Relaxed structures from a DFT study of Cu at the (11-23)[1-100] symmetric tilt grain boundary in hcp Ru

They can include metastable forms and reference structures, such as a clean host or a free molecule. Learned potentials proposed many of the starting structures, and made any amorphous part.

A periodic cell (1 Cu and 155 Ru atoms), relaxed in r2SCAN with the first 21 atoms held:
156
Lattice="7.0255 -5.8839 0 7.0255 5.8839 0 0 0 26.038" pbc="T T T"
Ru 4.684 -3.165 0
Ru 9.367 -3.165 0
Ru 7.025 2.719 0
Ru 1.209 0.243 0.578
Ru 5.892 0.243 0.578
Ru 10.576 0.243 0.578
Ru 6.915 -2.147 1.208
Ru 4.573 3.737 1.208
Ru 9.257 3.737 1.208
Ru 6.079 -4.632 1.687
Ru 3.737 1.252 1.687
Ru 8.42 1.252 1.687
Ru 7.972 -4.632 24.351
Ru 5.631 1.252 24.351
Ru 10.314 1.252 24.351
Ru 7.135 -2.147 24.83
Ru 4.794 3.737 24.83
Ru 9.478 3.737 24.83
Ru 3.475 0.243 25.46
Ru 8.159 0.243 25.46
Ru 12.842 0.243 25.46
Ru 4.518 -1.292 2.038
Ru 9.2 -1.292 2.033
Ru 6.855 4.597 2.034
Ru 8.4 -3.756 2.56
Ru 6.06 2.132 2.56
Ru 10.74 2.131 2.559
Ru 2.164 -0.328 3.082
Ru 6.85 -0.335 3.086
Ru 11.535 -0.329 3.082
Ru 6.06 -2.786 3.601
Ru 3.721 3.098 3.599
Ru 8.401 3.09 3.601
Ru 6.858 -5.273 4.079
Ru 4.517 0.608 4.078
Ru 9.2 0.611 4.082
Ru 3.725 -1.871 4.542
Ru 8.407 -1.871 4.541
Ru 6.068 4.012 4.541
Ru 2.162 1.546 5.034
Ru 6.844 1.545 5.041
Ru 11.528 1.54 5.039
Ru 1.387 -0.91 5.544
Ru 6.066 -0.925 5.529
Ru 10.754 -0.925 5.529
Ru 6.854 -3.404 6.026
Ru 4.51 2.482 6.019
Ru 9.197 2.483 6.022
Ru 3.718 0.001 6.513
Ru 8.403 -0.006 6.516
Ru 13.086 -0.004 6.513
Ru 4.51 -2.477 7.002
Ru 9.192 -2.453 6.989
Ru 6.852 3.402 7.006
Ru 1.385 0.922 7.485
Ru 6.048 0.935 7.495
Ru 10.771 0.938 7.497
Ru 2.156 -1.541 7.995
Ru 6.849 -1.521 7.97
Ru 11.523 -1.547 7.989
Ru 6.064 -4.015 8.479
Ru 3.723 1.866 8.48
Ru 8.407 1.872 8.484
Ru 4.515 -0.613 8.94
Ru 9.194 -0.593 8.919
Ru 6.86 5.281 8.943
Ru 3.711 -3.098 9.429
Cu 8.382 -3.11 9.39
Ru 6.06 2.787 9.425
Ru 6.844 0.332 9.939
Ru 11.522 0.33 9.932
Ru 2.163 0.323 9.977
Ru 6.05 -2.132 10.462
Ru 10.74 -2.138 10.454
Ru 8.401 3.752 10.468
Ru 6.838 -4.624 10.999
Ru 4.514 1.295 10.989
Ru 9.19 1.275 10.999
Ru 3.754 -1.254 11.328
Ru 8.399 -1.295 11.318
Ru 6.035 4.633 11.329
Ru 4.572 -3.74 11.814
Ru 9.223 -3.709 11.797
Ru 6.912 2.151 11.808
Ru 10.595 -0.264 12.418
Ru 1.21 -0.245 12.432
Ru 5.884 -0.233 12.456
Ru 7.004 -2.716 13.02
Ru 4.707 3.145 13.037
Ru 9.368 3.147 13.018
Ru 3.469 -0.269 13.607
Ru 8.179 -0.251 13.558
Ru 12.846 -0.251 13.602
Ru 9.486 -3.758 14.193
Ru 4.796 -3.747 14.228
Ru 7.14 2.132 14.224
Ru 5.63 -1.262 14.712
Ru 10.317 -1.263 14.697
Ru 7.979 4.625 14.703
Ru 4.853 1.275 15.048
Ru 9.533 1.281 15.05
Ru 7.194 -4.601 15.052
Ru 3.313 -2.137 15.576
Ru 8.004 -2.141 15.565
Ru 5.654 3.745 15.575
Ru 2.519 0.323 16.097
Ru 7.207 0.32 16.092
Ru 11.887 0.323 16.099
Ru 5.649 -3.106 16.615
Ru 10.33 -3.106 16.607
Ru 7.991 2.777 16.61
Ru 4.849 -0.615 17.098
Ru 9.536 -0.619 17.09
Ru 7.192 5.268 17.095
Ru 7.986 -4.016 17.555
Ru 5.645 1.866 17.557
Ru 10.328 1.866 17.561
Ru 7.207 -1.549 18.049
Ru 11.89 -1.551 18.051
Ru 2.522 -1.549 18.05
Ru 3.296 0.921 18.546
Ru 7.982 0.919 18.542
Ru 12.665 0.918 18.546
Ru 4.856 -2.486 19.038
Ru 9.54 -2.485 19.033
Ru 7.198 3.397 19.036
Ru 0.963 -0.005 19.527
Ru 5.647 -0.005 19.526
Ru 10.33 -0.005 19.526
Ru 7.198 -3.41 20.016
Ru 4.856 2.473 20.016
Ru 9.539 2.473 20.016
Ru 3.297 -0.931 20.507
Ru 7.981 -0.932 20.506
Ru 12.665 -0.931 20.506
Ru 2.522 1.539 21.003
Ru 7.206 1.538 21.002
Ru 11.89 1.538 21.003
Ru 5.644 -1.877 21.495
Ru 10.328 -1.877 21.495
Ru 7.986 4.007 21.495
Ru 7.192 -5.278 21.958
Ru 4.851 0.605 21.958
Ru 9.534 0.605 21.958
Ru 7.991 -2.788 22.44
Ru 5.649 3.096 22.441
Ru 10.333 3.096 22.441
Ru 2.518 -0.334 22.956
Ru 7.202 -0.334 22.955
Ru 11.886 -0.334 22.956
Ru 5.652 -3.758 23.478
Ru 3.31 2.125 23.479
Ru 7.994 2.126 23.478
Ru 4.851 -1.293 24.006
Ru 9.534 -1.294 24.005
Ru 7.193 4.591 24.006

A slab (1 Cu and 155 Ru atoms, net moment 0.7 μB), relaxed in r2SCAN with the first 21 atoms held:
156
Lattice="7.0255 -5.8839 0 7.0255 5.8839 0 0 0 37.92" pbc="T T F"
Ru 7.97 -4.627 17.519
Ru 5.629 1.257 17.519
Ru 10.313 1.257 17.519
Ru 7.13 -2.144 17.993
Ru 4.789 3.74 17.993
Ru 9.473 3.74 17.993
Ru 3.472 0.247 18.628
Ru 8.156 0.247 18.628
Ru 12.84 0.247 18.628
Ru 4.683 -3.158 19.201
Ru 9.366 -3.158 19.201
Ru 7.024 2.726 19.201
Ru 1.205 0.25 19.782
Ru 5.889 0.25 19.782
Ru 10.573 0.25 19.782
Ru 6.915 -2.14 20.409
Ru 4.573 3.744 20.409
Ru 9.257 3.744 20.409
Ru 6.074 -4.626 20.891
Ru 3.732 1.258 20.891
Ru 8.415 1.258 20.891
Cu 7.151 -2.797 6.492
Ru 4.862 3.123 6.482
Ru 9.538 3.139 6.492
Ru 3.275 -0.31 6.936
Ru 7.976 -0.296 6.943
Ru 12.632 -0.286 6.967
Ru 4.843 -3.708 7.369
Ru 9.576 -3.686 7.388
Ru 7.212 2.189 7.365
Ru 5.616 -1.179 7.807
Ru 10.297 -1.214 7.794
Ru 7.944 4.665 7.774
Ru 7.234 -4.639 8.258
Ru 4.858 1.28 8.259
Ru 9.569 1.269 8.256
Ru 3.311 -2.153 8.794
Ru 7.98 -2.122 8.792
Ru 5.652 3.722 8.782
Ru 7.189 0.326 9.249
Ru 2.502 0.323 9.25
Ru 11.861 0.327 9.273
Ru 5.64 -3.074 9.73
Ru 10.32 -3.076 9.745
Ru 7.977 2.813 9.746
Ru 7.21 5.291 10.232
Ru 4.862 -0.602 10.253
Ru 9.544 -0.606 10.25
Ru 7.972 -4.01 10.733
Ru 5.631 1.872 10.744
Ru 10.311 1.864 10.74
Ru 2.514 -1.542 11.231
Ru 7.192 -1.544 11.23
Ru 11.88 -1.543 11.233
Ru 3.297 0.928 11.706
Ru 7.979 0.93 11.702
Ru 12.668 0.927 11.704
Ru 4.856 -2.478 12.194
Ru 9.539 -2.477 12.199
Ru 7.196 3.405 12.196
Ru 0.954 0.015 12.697
Ru 5.64 0.005 12.692
Ru 10.325 0.012 12.701
Ru 7.193 -3.398 13.185
Ru 4.852 2.487 13.191
Ru 9.532 2.484 13.187
Ru 3.294 -0.926 13.671
Ru 7.978 -0.924 13.673
Ru 12.661 -0.922 13.672
Ru 2.521 1.546 14.163
Ru 7.203 1.548 14.165
Ru 11.886 1.546 14.162
Ru 5.639 -1.874 14.658
Ru 10.321 -1.873 14.661
Ru 7.981 4.015 14.661
Ru 7.189 -5.276 15.124
Ru 4.847 0.611 15.126
Ru 9.53 0.612 15.128
Ru 7.987 -2.779 15.607
Ru 5.646 3.103 15.608
Ru 10.329 3.105 15.606
Ru 2.513 -0.326 16.123
Ru 7.196 -0.326 16.122
Ru 11.88 -0.327 16.123
Ru 5.647 -3.752 16.641
Ru 3.306 2.131 16.641
Ru 7.99 2.131 16.642
Ru 4.848 -1.286 17.17
Ru 9.532 -1.285 17.171
Ru 7.19 4.597 17.17
Ru 4.514 -1.284 21.235
Ru 9.197 -1.284 21.236
Ru 6.855 4.6 21.235
Ru 8.397 -3.751 21.764
Ru 6.054 2.133 21.764
Ru 10.738 2.133 21.764
Ru 2.165 -0.325 22.285
Ru 6.849 -0.325 22.285
Ru 11.533 -0.325 22.285
Ru 6.06 -2.779 22.797
Ru 3.719 3.105 22.797
Ru 8.402 3.105 22.797
Ru 6.857 -5.274 23.284
Ru 4.515 0.61 23.284
Ru 9.199 0.61 23.284
Ru 3.724 -1.869 23.748
Ru 8.408 -1.869 23.748
Ru 6.066 4.015 23.748
Ru 2.16 1.55 24.238
Ru 6.844 1.55 24.238
Ru 11.527 1.55 24.238
Ru 1.384 -0.917 24.731
Ru 6.068 -0.917 24.731
Ru 10.752 -0.917 24.731
Ru 6.853 -3.392 25.218
Ru 4.511 2.492 25.218
Ru 9.194 2.492 25.218
Ru 3.724 0.007 25.717
Ru 8.407 0.007 25.717
Ru 13.091 0.007 25.717
Ru 4.51 -2.477 26.213
Ru 9.194 -2.477 26.213
Ru 6.852 3.407 26.213
Ru 1.381 0.932 26.687
Ru 6.065 0.932 26.687
Ru 10.748 0.932 26.687
Ru 2.16 -1.534 27.176
Ru 6.843 -1.534 27.176
Ru 11.527 -1.534 27.176
Ru 6.079 -4.006 27.674
Ru 3.737 1.878 27.674
Ru 8.421 1.878 27.674
Ru 4.506 -0.596 28.173
Ru 9.189 -0.596 28.173
Ru 6.848 5.287 28.173
Ru 3.713 -3.075 28.661
Ru 8.397 -3.075 28.661
Ru 6.055 2.809 28.661
Ru 2.178 0.325 29.123
Ru 6.861 0.325 29.123
Ru 11.545 0.325 29.123
Ru 6.091 -2.137 29.664
Ru 10.775 -2.137 29.664
Ru 8.433 3.747 29.664
Ru 6.817 -4.616 30.136
Ru 4.475 1.268 30.136
Ru 9.158 1.268 30.136
Ru 3.74 -1.195 30.556
Ru 8.424 -1.195 30.556
Ru 6.082 4.689 30.556
Ru 4.489 -3.706 30.973
Ru 9.173 -3.706 30.973
Ru 6.831 2.178 30.973
Ru 1.385 -0.274 31.426
Ru 6.068 -0.274 31.426
Ru 10.752 -0.274 31.426

A slab (1 Cu and 156 Ru atoms, net moment 2.1 μB), relaxed in r2SCAN with the first 21 atoms held:
157
Lattice="7.0255 -5.8839 0 7.0255 5.8839 0 0 0 37.92" pbc="T T F"
Ru 7.97 -4.627 17.519
Ru 5.629 1.257 17.519
Ru 10.313 1.257 17.519
Ru 7.13 -2.144 17.993
Ru 4.789 3.74 17.993
Ru 9.473 3.74 17.993
Ru 3.472 0.247 18.628
Ru 8.156 0.247 18.628
Ru 12.84 0.247 18.628
Ru 4.683 -3.158 19.201
Ru 9.366 -3.158 19.201
Ru 7.024 2.726 19.201
Ru 1.205 0.25 19.782
Ru 5.889 0.25 19.782
Ru 10.573 0.25 19.782
Ru 6.915 -2.14 20.409
Ru 4.573 3.744 20.409
Ru 9.257 3.744 20.409
Ru 6.074 -4.626 20.891
Ru 3.732 1.258 20.891
Ru 8.415 1.258 20.891
Cu 5.672 0.625 6.011
Ru 7.195 -2.77 6.481
Ru 4.875 3.117 6.481
Ru 9.536 3.139 6.492
Ru 3.3 -0.312 6.916
Ru 7.947 -0.291 6.94
Ru 12.643 -0.314 6.931
Ru 7.213 2.231 7.321
Ru 4.868 -3.69 7.366
Ru 9.559 -3.674 7.356
Ru 5.604 -1.227 7.767
Ru 10.289 -1.209 7.78
Ru 7.944 4.679 7.78
Ru 9.56 1.26 8.243
Ru 7.216 -4.613 8.255
Ru 4.848 1.291 8.314
Ru 3.305 -2.154 8.791
Ru 7.992 -2.159 8.778
Ru 5.651 3.727 8.786
Ru 2.502 0.333 9.245
Ru 11.868 0.324 9.248
Ru 7.186 0.329 9.258
Ru 5.632 -3.079 9.748
Ru 10.309 -3.069 9.747
Ru 7.984 2.81 9.753
Ru 4.869 -0.604 10.244
Ru 9.547 -0.6 10.239
Ru 7.207 5.275 10.24
Ru 7.973 -4.016 10.742
Ru 10.315 1.871 10.743
Ru 5.638 1.867 10.755
Ru 2.511 -1.544 11.226
Ru 7.195 -1.543 11.222
Ru 11.879 -1.545 11.23
Ru 3.297 0.928 11.7
Ru 7.981 0.929 11.699
Ru 12.666 0.927 11.701
Ru 4.855 -2.479 12.2
Ru 9.539 -2.474 12.2
Ru 7.199 3.414 12.202
Ru 0.957 0.016 12.699
Ru 5.64 0.011 12.699
Ru 10.324 0.012 12.696
Ru 7.192 -3.402 13.186
Ru 4.85 2.484 13.189
Ru 9.535 2.485 13.187
Ru 3.295 -0.925 13.671
Ru 7.977 -0.926 13.669
Ru 12.662 -0.926 13.672
Ru 2.521 1.546 14.162
Ru 7.204 1.546 14.163
Ru 11.887 1.546 14.163
Ru 5.639 -1.873 14.659
Ru 10.322 -1.872 14.659
Ru 7.981 4.01 14.659
Ru 7.189 -5.272 15.127
Ru 4.847 0.611 15.128
Ru 9.53 0.611 15.127
Ru 7.988 -2.779 15.607
Ru 5.646 3.105 15.608
Ru 10.33 3.104 15.607
Ru 2.513 -0.326 16.123
Ru 7.196 -0.327 16.121
Ru 11.88 -0.327 16.122
Ru 5.647 -3.754 16.641
Ru 3.305 2.132 16.642
Ru 7.989 2.131 16.642
Ru 4.848 -1.285 17.172
Ru 9.531 -1.286 17.17
Ru 7.19 4.598 17.17
Ru 4.514 -1.284 21.236
Ru 9.197 -1.284 21.236
Ru 6.856 4.6 21.236
Ru 8.396 -3.751 21.764
Ru 6.055 2.133 21.764
Ru 10.738 2.133 21.764
Ru 2.165 -0.325 22.285
Ru 6.849 -0.325 22.285
Ru 11.533 -0.325 22.285
Ru 6.06 -2.779 22.797
Ru 3.719 3.105 22.797
Ru 8.402 3.105 22.797
Ru 6.857 -5.274 23.284
Ru 4.515 0.61 23.284
Ru 9.198 0.61 23.284
Ru 3.724 -1.869 23.748
Ru 8.408 -1.869 23.748
Ru 6.066 4.015 23.748
Ru 2.16 1.55 24.238
Ru 6.844 1.55 24.238
Ru 11.527 1.55 24.238
Ru 1.384 -0.917 24.731
Ru 6.068 -0.917 24.731
Ru 10.752 -0.917 24.731
Ru 6.853 -3.392 25.218
Ru 4.511 2.492 25.218
Ru 9.195 2.492 25.218
Ru 3.724 0.007 25.717
Ru 8.407 0.007 25.717
Ru 13.091 0.007 25.717
Ru 4.51 -2.477 26.213
Ru 9.194 -2.477 26.213
Ru 6.852 3.407 26.213
Ru 1.381 0.932 26.687
Ru 6.065 0.932 26.687
Ru 10.748 0.932 26.687
Ru 2.16 -1.534 27.176
Ru 6.843 -1.534 27.176
Ru 11.527 -1.534 27.176
Ru 6.079 -4.006 27.674
Ru 3.737 1.878 27.674
Ru 8.421 1.878 27.674
Ru 4.506 -0.597 28.173
Ru 9.189 -0.597 28.173
Ru 6.848 5.287 28.173
Ru 3.713 -3.075 28.661
Ru 8.397 -3.075 28.661
Ru 6.055 2.809 28.661
Ru 2.178 0.325 29.123
Ru 6.861 0.325 29.123
Ru 11.545 0.325 29.123
Ru 6.091 -2.137 29.664
Ru 10.775 -2.137 29.664
Ru 8.433 3.747 29.664
Ru 6.817 -4.616 30.136
Ru 4.475 1.268 30.136
Ru 9.158 1.268 30.136
Ru 3.74 -1.195 30.556
Ru 8.424 -1.195 30.556
Ru 6.082 4.689 30.556
Ru 4.489 -3.706 30.973
Ru 9.173 -3.706 30.973
Ru 6.831 2.178 30.973
Ru 1.385 -0.274 31.426
Ru 6.069 -0.273 31.426
Ru 10.752 -0.274 31.426

A slab (1 Cu and 155 Ru atoms, net moment 2.6 μB), relaxed in r2SCAN with the first 21 atoms held:
156
Lattice="7.0255 -5.8839 0 7.0255 5.8839 0 0 0 37.92" pbc="T T F"
Ru 7.97 -4.627 17.519
Ru 5.629 1.257 17.519
Ru 10.313 1.257 17.519
Ru 7.13 -2.144 17.993
Ru 4.789 3.74 17.993
Ru 9.473 3.74 17.993
Ru 3.472 0.247 18.628
Ru 8.156 0.247 18.628
Ru 12.84 0.247 18.628
Ru 4.683 -3.158 19.201
Ru 9.366 -3.158 19.201
Ru 7.024 2.726 19.201
Ru 1.205 0.25 19.782
Ru 5.889 0.25 19.782
Ru 10.573 0.25 19.782
Ru 6.915 -2.14 20.409
Ru 4.573 3.744 20.409
Ru 9.257 3.744 20.409
Ru 6.074 -4.626 20.891
Ru 3.732 1.258 20.891
Ru 8.415 1.258 20.891
Ru 7.197 -2.757 6.491
Ru 4.855 3.127 6.491
Ru 9.539 3.127 6.491
Ru 3.278 -0.302 6.943
Ru 7.962 -0.302 6.943
Ru 12.645 -0.302 6.943
Ru 4.871 -3.678 7.36
Ru 9.554 -3.678 7.36
Ru 7.213 2.206 7.36
Ru 5.604 -1.213 7.781
Ru 10.288 -1.213 7.781
Ru 7.946 4.671 7.781
Ru 7.219 -4.616 8.257
Ru 4.878 1.268 8.257
Ru 9.561 1.268 8.257
Ru 3.307 -2.156 8.791
Ru 7.99 -2.156 8.791
Ru 5.649 3.727 8.791
Ru 2.5 0.327 9.254
Ru 7.184 0.327 9.254
Ru 11.867 0.327 9.254
Ru 5.635 -3.075 9.743
Ru 10.319 -3.075 9.743
Ru 7.977 2.809 9.743
Ru 4.867 -0.603 10.242
Ru 9.55 -0.603 10.242
Ru 7.208 5.281 10.242
Ru 7.973 -4.014 10.745
Ru 5.631 1.87 10.745
Ru 10.315 1.87 10.745
Ru 2.511 -1.544 11.229
Ru 7.194 -1.544 11.229
Ru 11.878 -1.544 11.229
Ru 3.299 0.928 11.701
Ru 7.982 0.928 11.701
Ru 12.666 0.928 11.701
Ru 4.856 -2.476 12.199
Ru 9.539 -2.476 12.199
Ru 7.197 3.408 12.199
Ru 0.956 0.012 12.697
Ru 5.64 0.012 12.697
Ru 10.323 0.012 12.697
Ru 7.192 -3.4 13.188
Ru 4.85 2.484 13.188
Ru 9.534 2.484 13.188
Ru 3.294 -0.926 13.672
Ru 7.977 -0.926 13.672
Ru 12.661 -0.926 13.672
Ru 2.52 1.545 14.162
Ru 7.204 1.545 14.162
Ru 11.887 1.545 14.162
Ru 5.639 -1.873 14.659
Ru 10.322 -1.873 14.659
Ru 7.981 4.011 14.659
Ru 7.189 -5.273 15.127
Ru 4.847 0.611 15.127
Ru 9.531 0.611 15.127
Ru 7.988 -2.779 15.607
Ru 5.646 3.105 15.607
Ru 10.33 3.105 15.607
Ru 2.513 -0.326 16.122
Ru 7.196 -0.327 16.122
Ru 11.88 -0.327 16.122
Ru 5.647 -3.753 16.642
Ru 3.305 2.132 16.642
Ru 7.989 2.131 16.642
Ru 4.848 -1.286 17.17
Ru 9.532 -1.286 17.17
Ru 7.19 4.598 17.171
Ru 4.514 -1.284 21.235
Ru 9.197 -1.283 21.236
Ru 6.856 4.6 21.235
Ru 8.396 -3.751 21.763
Ru 6.055 2.134 21.765
Ru 10.738 2.131 21.764
Ru 2.166 -0.329 22.289
Ru 6.849 -0.324 22.283
Ru 11.532 -0.325 22.285
Ru 6.062 -2.778 22.796
Ru 3.718 3.105 22.799
Ru 8.402 3.11 22.795
Ru 6.856 -5.275 23.283
Ru 4.517 0.611 23.284
Ru 9.199 0.613 23.283
Ru 3.725 -1.867 23.747
Ru 8.407 -1.868 23.747
Ru 6.065 4.016 23.748
Ru 2.159 1.551 24.237
Ru 6.846 1.551 24.237
Ru 11.527 1.553 24.236
Ru 1.385 -0.914 24.733
Ru 6.068 -0.917 24.729
Ru 10.75 -0.924 24.736
Ru 6.852 -3.392 25.219
Ru 4.51 2.49 25.22
Ru 9.197 2.488 25.221
Ru 3.721 0.005 25.717
Ru 8.409 0.009 25.717
Ru 13.092 0.006 25.717
Ru 4.51 -2.479 26.208
Ru 9.196 -2.477 26.213
Ru 6.85 3.409 26.21
Ru 1.383 0.935 26.692
Ru 6.065 0.929 26.691
Ru 10.749 0.929 26.69
Ru 2.156 -1.524 27.186
Ru 6.845 -1.535 27.17
Ru 11.531 -1.535 27.173
Ru 6.079 -4.005 27.676
Ru 3.727 1.878 27.672
Ru 8.417 1.881 27.669
Ru 4.506 -0.591 28.168
Ru 9.194 -0.603 28.181
Ru 6.849 5.293 28.182
Ru 8.396 -3.044 28.639
Ru 6.058 2.817 28.65
Ru 3.714 -3.079 28.662
Ru 2.183 0.311 29.13
Ru 6.85 0.329 29.137
Ru 11.552 0.33 29.117
Ru 6.09 -2.137 29.652
Ru 10.753 -2.143 29.662
Ru 8.453 3.74 29.673
Ru 6.798 -4.622 30.148
Ru 4.518 1.252 30.103
Ru 9.162 1.262 30.128
Ru 3.759 -1.188 30.537
Ru 8.429 -1.178 30.543
Ru 6.063 4.678 30.567
Ru 4.483 -3.704 30.971
Cu 9.187 -3.723 30.979
Ru 6.836 2.185 30.969
Ru 1.325 -0.314 31.41
Ru 6.081 -0.287 31.439
Ru 10.752 -0.273 31.418
